Relaxed crystal structures

GeCN3H6I3 (P21/c), relaxed in r2SCAN+rVV10:
{"group": "P2_1/c", "cell": {"a": 9.112, "b": 7.24, "c": 17.824, "beta": 120.64}, "sites": [["Ge", "4e", 0.0302, 0.0979, 0.2605], ["C", "4e", 0.3233, 0.6911, 0.5811], ["N", "4e", 0.1692, 0.6692, 0.5707], ["N", "4e", 0.3415, 0.7169, 0.0218], ["N", "4e", 0.4586, 0.6188, 0.6503], ["H", "4e", 0.0667, 0.7298, 0.5201], ["H", "4e", 0.1564, 0.6189, 0.6199], ["H", "4e", 0.2373, 0.6801, 0.9648], ["H", "4e", 0.4483, 0.5683, 0.7002], ["H", "4e", 0.4554, 0.7171, 0.025], ["H", "4e", 0.4233, 0.1382, 0.8402], ["I", "4e", 0.1191, 0.158, 0.6549], ["I", "4e", 0.2028, 0.1785, 0.9097], ["I", "4e", 0.3115, 0.638, 0.8109]]}
